Relaxed structures from a DFT study of Ta(CH3O) adsorbed on Al-terminated Al3Ta(110)

They can include metastable forms and reference structures, such as a clean host or a free molecule. Learned potentials proposed many of the starting structures, and made any amorphous part.

A slab (Al66CH3OTa19), relaxed in rev-vdW-DF2 with the first 48 atoms held:
90
Lattice="10.8783 0 0 -2.7196 12.8247 0 0 0 27.5" pbc="T T F"
Al 1.36 2.138 6
Al 4.079 2.138 6
Al 6.799 2.138 6
Al 9.518 2.138 6
Al -1.36 6.412 6
Al 1.36 6.412 6
Al 4.079 6.412 6
Al 6.799 6.412 6
Al -1.36 10.687 6
Al 1.36 10.687 6
Al 4.079 10.687 6
Al 6.799 10.687 6
Al 0 0 7.36
Ta 2.72 0 7.36
Al 5.439 0 7.36
Ta 8.159 0 7.36
Ta 0 4.275 7.36
Al 2.72 4.275 7.36
Ta 5.439 4.275 7.36
Al 8.159 4.275 7.36
Al 0 8.55 7.36
Ta 2.72 8.55 7.36
Al 5.439 8.55 7.36
Ta 8.159 8.55 7.36
Al 1.36 2.138 8.72
Al 4.079 2.138 8.72
Al 6.799 2.138 8.72
Al 9.518 2.138 8.72
Al -1.36 6.412 8.72
Al 1.36 6.412 8.72
Al 4.079 6.412 8.72
Al 6.799 6.412 8.72
Al -1.36 10.687 8.72
Al 1.36 10.687 8.72
Al 4.079 10.687 8.72
Al 6.799 10.687 8.72
Ta 0 0 10.079
Al 2.72 0 10.079
Ta 5.439 0 10.079
Al 8.159 0 10.079
Al 0 4.275 10.079
Ta 2.72 4.275 10.079
Al 5.439 4.275 10.079
Ta 8.159 4.275 10.079
Ta 0 8.55 10.079
Al 2.72 8.55 10.079
Ta 5.439 8.55 10.079
Al 8.159 8.55 10.079
Al 1.369 2.139 11.413
Al 4.087 2.139 11.414
Al 6.809 2.133 11.413
Al 9.531 2.139 11.413
Al 1.356 6.405 11.416
Al 6.793 6.418 11.412
Al 9.511 6.408 11.41
Al -1.366 10.691 11.412
Al 1.356 10.695 11.416
Al 6.794 10.681 11.411
Al 4.082 6.41 11.469
Al 4.082 10.69 11.469
Ta 2.668 8.55 12.679
Ta 2.74 0.002 12.795
Ta 0.02 4.28 12.793
Ta 5.468 4.273 12.785
Ta 8.149 8.55 12.788
Ta 5.47 12.82 12.783
Al -0.025 8.553 12.941
Al 0.025 0.01 12.998
Al 2.745 4.28 12.993
Al 8.184 4.265 12.998
Al 2.746 12.82 12.994
Al 5.389 8.548 13.075
Al 1.382 2.141 14.056
Al 4.108 2.139 14.055
Al 6.825 2.136 14.054
Al 9.538 2.132 14.051
Al -1.332 6.414 14.056
Al 1.423 6.423 14.076
Al 6.846 6.395 14.055
Al -1.329 10.689 14.057
Al 1.423 10.68 14.077
Al 6.846 10.703 14.054
Al 4.162 6.273 14.301
Al 4.16 10.822 14.298
Ta 3.034 8.548 15.288
O 1.73 8.553 16.659
H -0.125 7.667 16.869
H -0.113 9.46 16.882
C 0.434 8.557 17.206
H 0.501 8.549 18.304

A slab (Al66CH3OTa19), relaxed in rev-vdW-DF2 with the first 48 atoms held:
90
Lattice="10.8783 0 0 -2.7196 12.8247 0 0 0 27.5" pbc="T T F"
Al 1.36 2.138 6
Al 4.079 2.138 6
Al 6.799 2.138 6
Al 9.518 2.138 6
Al -1.36 6.412 6
Al 1.36 6.412 6
Al 4.079 6.412 6
Al 6.799 6.412 6
Al -1.36 10.687 6
Al 1.36 10.687 6
Al 4.079 10.687 6
Al 6.799 10.687 6
Al 0 0 7.36
Ta 2.72 0 7.36
Al 5.439 0 7.36
Ta 8.159 0 7.36
Ta 0 4.275 7.36
Al 2.72 4.275 7.36
Ta 5.439 4.275 7.36
Al 8.159 4.275 7.36
Al 0 8.55 7.36
Ta 2.72 8.55 7.36
Al 5.439 8.55 7.36
Ta 8.159 8.55 7.36
Al 1.36 2.138 8.72
Al 4.079 2.138 8.72
Al 6.799 2.138 8.72
Al 9.518 2.138 8.72
Al -1.36 6.412 8.72
Al 1.36 6.412 8.72
Al 4.079 6.412 8.72
Al 6.799 6.412 8.72
Al -1.36 10.687 8.72
Al 1.36 10.687 8.72
Al 4.079 10.687 8.72
Al 6.799 10.687 8.72
Ta 0 0 10.079
Al 2.72 0 10.079
Ta 5.439 0 10.079
Al 8.159 0 10.079
Al 0 4.275 10.079
Ta 2.72 4.275 10.079
Al 5.439 4.275 10.079
Ta 8.159 4.275 10.079
Ta 0 8.55 10.079
Al 2.72 8.55 10.079
Ta 5.439 8.55 10.079
Al 8.159 8.55 10.079
Al 1.361 2.142 11.406
Al 4.078 2.142 11.407
Al 6.791 2.125 11.45
Al 1.361 6.408 11.407
Al 4.078 6.408 11.406
Al -1.364 10.683 11.415
Al 1.36 10.687 11.409
Al 4.084 10.691 11.415
Al 6.799 10.687 11.418
Al 9.527 2.124 11.452
Al -1.352 6.425 11.45
Al 6.79 6.426 11.453
Al 8.159 4.275 12.705
Ta 0.011 4.276 12.782
Ta 5.428 4.274 12.782
Ta 2.718 8.556 12.792
Ta 8.159 8.558 12.796
Ta 0.002 12.819 12.792
Ta 5.439 12.817 12.796
Al 5.448 0.025 13.023
Al 10.87 0.026 13.022
Al 2.72 4.275 13.022
Al -0.009 8.524 13.023
Al 5.447 8.524 13.022
Al 1.37 2.143 14.037
Al 4.067 2.141 14.036
Al 1.372 6.408 14.036
Al 4.069 6.407 14.037
Al -1.362 10.685 14.047
Al 1.36 10.687 14.042
Al 4.082 10.689 14.047
Al 6.799 10.687 14.052
Al 6.822 2.193 14.175
Al 9.498 2.194 14.178
Al 6.82 6.356 14.179
Al 9.496 6.355 14.176
Ta 8.158 4.272 15.38
O 8.146 4.26 17.243
C 8.127 4.22 18.648
H 7.885 3.201 18.989
H 9.114 4.508 19.041
H 7.368 4.92 19.03

A slab (Al66CH3OTa19), relaxed in rev-vdW-DF2 with the first 48 atoms held:
90
Lattice="10.8783 0 0 -2.7196 12.8247 0 0 0 27.5" pbc="T T F"
Al 1.36 2.138 6
Al 4.079 2.138 6
Al 6.799 2.138 6
Al 9.518 2.138 6
Al -1.36 6.412 6
Al 1.36 6.412 6
Al 4.079 6.412 6
Al 6.799 6.412 6
Al -1.36 10.687 6
Al 1.36 10.687 6
Al 4.079 10.687 6
Al 6.799 10.687 6
Al 0 0 7.36
Ta 2.72 0 7.36
Al 5.439 0 7.36
Ta 8.159 0 7.36
Ta 0 4.275 7.36
Al 2.72 4.275 7.36
Ta 5.439 4.275 7.36
Al 8.159 4.275 7.36
Al 0 8.55 7.36
Ta 2.72 8.55 7.36
Al 5.439 8.55 7.36
Ta 8.159 8.55 7.36
Al 1.36 2.138 8.72
Al 4.079 2.138 8.72
Al 6.799 2.138 8.72
Al 9.518 2.138 8.72
Al -1.36 6.412 8.72
Al 1.36 6.412 8.72
Al 4.079 6.412 8.72
Al 6.799 6.412 8.72
Al -1.36 10.687 8.72
Al 1.36 10.687 8.72
Al 4.079 10.687 8.72
Al 6.799 10.687 8.72
Ta 0 0 10.079
Al 2.72 0 10.079
Ta 5.439 0 10.079
Al 8.159 0 10.079
Al 0 4.275 10.079
Ta 2.72 4.275 10.079
Al 5.439 4.275 10.079
Ta 8.159 4.275 10.079
Ta 0 8.55 10.079
Al 2.72 8.55 10.079
Ta 5.439 8.55 10.079
Al 8.159 8.55 10.079
Al 1.361 2.142 11.406
Al 4.078 2.142 11.407
Al 6.791 2.125 11.45
Al 1.361 6.408 11.407
Al 4.078 6.408 11.406
Al -1.364 10.684 11.415
Al 1.36 10.687 11.409
Al 4.084 10.691 11.415
Al 6.799 10.687 11.418
Al 9.527 2.124 11.453
Al -1.352 6.425 11.45
Al 6.79 6.426 11.452
Al 8.159 4.275 12.706
Ta 0.011 4.276 12.782
Ta 5.428 4.274 12.782
Ta 2.718 8.556 12.792
Ta 8.159 8.558 12.796
Ta 0.002 12.819 12.792
Ta 5.439 12.817 12.796
Al 5.448 0.025 13.023
Al 10.87 0.026 13.022
Al 2.72 4.275 13.022
Al -0.009 8.524 13.024
Al 5.447 8.524 13.022
Al 1.37 2.143 14.037
Al 4.067 2.142 14.037
Al 1.372 6.408 14.036
Al 4.069 6.407 14.037
Al -1.362 10.685 14.047
Al 1.36 10.687 14.042
Al 4.082 10.69 14.047
Al 6.799 10.687 14.052
Al 6.822 2.194 14.175
Al 9.498 2.194 14.179
Al 6.819 6.356 14.178
Al 9.495 6.356 14.176
Ta 8.157 4.275 15.38
O 8.142 4.275 17.243
C 8.12 4.285 18.649
H 7.321 3.621 19.012
H 9.087 3.931 19.037
H 7.936 5.307 19.012

A slab (Al66CH3OTa19), relaxed in rev-vdW-DF2 with the first 48 atoms held:
90
Lattice="10.8783 0 0 -2.7196 12.8247 0 0 0 27.5" pbc="T T F"
Al 1.36 2.138 6
Al 4.079 2.138 6
Al 6.799 2.138 6
Al 9.518 2.138 6
Al -1.36 6.412 6
Al 1.36 6.412 6
Al 4.079 6.412 6
Al 6.799 6.412 6
Al -1.36 10.687 6
Al 1.36 10.687 6
Al 4.079 10.687 6
Al 6.799 10.687 6
Al 0 0 7.36
Ta 2.72 0 7.36
Al 5.439 0 7.36
Ta 8.159 0 7.36
Ta 0 4.275 7.36
Al 2.72 4.275 7.36
Ta 5.439 4.275 7.36
Al 8.159 4.275 7.36
Al 0 8.55 7.36
Ta 2.72 8.55 7.36
Al 5.439 8.55 7.36
Ta 8.159 8.55 7.36
Al 1.36 2.138 8.72
Al 4.079 2.138 8.72
Al 6.799 2.138 8.72
Al 9.518 2.138 8.72
Al -1.36 6.412 8.72
Al 1.36 6.412 8.72
Al 4.079 6.412 8.72
Al 6.799 6.412 8.72
Al -1.36 10.687 8.72
Al 1.36 10.687 8.72
Al 4.079 10.687 8.72
Al 6.799 10.687 8.72
Ta 0 0 10.079
Al 2.72 0 10.079
Ta 5.439 0 10.079
Al 8.159 0 10.079
Al 0 4.275 10.079
Ta 2.72 4.275 10.079
Al 5.439 4.275 10.079
Ta 8.159 4.275 10.079
Ta 0 8.55 10.079
Al 2.72 8.55 10.079
Ta 5.439 8.55 10.079
Al 8.159 8.55 10.079
Al 1.361 2.133 11.405
Al 4.077 2.143 11.397
Al 9.528 2.137 11.443
Al 6.792 2.151 11.428
Al -1.353 6.406 11.414
Al 1.37 6.416 11.414
Al 4.085 6.416 11.416
Al 6.805 6.41 11.417
Al -1.363 10.688 11.414
Al 1.358 10.681 11.413
Al 4.078 10.687 11.447
Al 6.805 10.679 11.47
Ta 8.135 0.029 12.682
Ta 0.023 4.269 12.781
Ta 5.449 4.263 12.819
Ta 8.185 8.542 12.782
Ta 2.738 8.557 12.789
Ta -0.004 12.819 12.782
Al 5.428 0.014 12.927
Al 8.169 4.246 13.036
Al 2.729 4.291 12.99
Al 0.026 8.536 12.996
Al 5.46 8.569 12.989
Al 8.131 12.78 13.063
Al 1.387 2.14 14.045
Al 4.056 2.143 14.015
Al -1.341 6.408 14.052
Al 1.379 6.41 14.053
Al 4.097 6.415 14.058
Al 6.825 6.415 14.061
Al -1.312 10.66 14.063
Al 1.397 10.69 14.065
Al 6.782 2.113 14.208
Al 9.597 2.224 14.189
Al 4.144 10.708 14.176
Al 6.878 10.538 14.328
Ta 8.411 0.028 15.213
O 6.897 1.177 15.952
H 4.995 0.572 16.55
C 5.901 1.032 16.978
H 5.655 2.024 17.385
H 6.292 0.39 17.78

A slab (Al66CH3OTa19), relaxed in rev-vdW-DF2 with the first 48 atoms held:
90
Lattice="10.8783 0 0 -2.7196 12.8247 0 0 0 27.5" pbc="T T F"
Al 1.36 2.138 6
Al 4.079 2.138 6
Al 6.799 2.138 6
Al 9.518 2.138 6
Al -1.36 6.412 6
Al 1.36 6.412 6
Al 4.079 6.412 6
Al 6.799 6.412 6
Al -1.36 10.687 6
Al 1.36 10.687 6
Al 4.079 10.687 6
Al 6.799 10.687 6
Al 0 0 7.36
Ta 2.72 0 7.36
Al 5.439 0 7.36
Ta 8.159 0 7.36
Ta 0 4.275 7.36
Al 2.72 4.275 7.36
Ta 5.439 4.275 7.36
Al 8.159 4.275 7.36
Al 0 8.55 7.36
Ta 2.72 8.55 7.36
Al 5.439 8.55 7.36
Ta 8.159 8.55 7.36
Al 1.36 2.138 8.72
Al 4.079 2.138 8.72
Al 6.799 2.138 8.72
Al 9.518 2.138 8.72
Al -1.36 6.412 8.72
Al 1.36 6.412 8.72
Al 4.079 6.412 8.72
Al 6.799 6.412 8.72
Al -1.36 10.687 8.72
Al 1.36 10.687 8.72
Al 4.079 10.687 8.72
Al 6.799 10.687 8.72
Ta 0 0 10.079
Al 2.72 0 10.079
Ta 5.439 0 10.079
Al 8.159 0 10.079
Al 0 4.275 10.079
Ta 2.72 4.275 10.079
Al 5.439 4.275 10.079
Ta 8.159 4.275 10.079
Ta 0 8.55 10.079
Al 2.72 8.55 10.079
Ta 5.439 8.55 10.079
Al 8.159 8.55 10.079
Al 1.352 2.125 11.45
Al 6.8 2.142 11.406
Al 9.517 2.142 11.407
Al 6.8 6.408 11.407
Al 9.517 6.408 11.406
Al -1.355 10.691 11.415
Al 1.36 10.687 11.418
Al 4.075 10.684 11.415
Al 6.799 10.687 11.409
Al 4.088 2.124 11.453
Al 1.351 6.426 11.452
Al 4.088 6.425 11.45
Al 2.72 4.275 12.705
Ta -0.011 4.274 12.782
Ta 5.45 4.276 12.782
Ta 2.72 8.558 12.796
Ta 8.157 8.556 12.792
Ta 0 12.817 12.796
Ta 5.441 12.819 12.792
Al 0.009 0.025 13.023
Al 5.431 0.026 13.022
Al 8.159 4.275 13.022
Al 0.008 8.524 13.022
Al 5.43 8.524 13.024
Al 6.809 2.143 14.037
Al 9.506 2.142 14.037
Al 6.811 6.408 14.036
Al 9.508 6.407 14.037
Al -1.357 10.69 14.047
Al 4.077 10.685 14.047
Al 6.799 10.687 14.042
Al 1.36 10.687 14.052
Al 1.383 2.194 14.175
Al 4.059 2.194 14.179
Al 1.38 6.356 14.178
Al 4.056 6.356 14.176
Ta 2.718 4.276 15.38
O 2.701 4.279 17.243
C 2.674 4.297 18.648
H 1.858 3.655 19.012
H 3.631 3.922 19.042
H 2.513 5.325 19.005
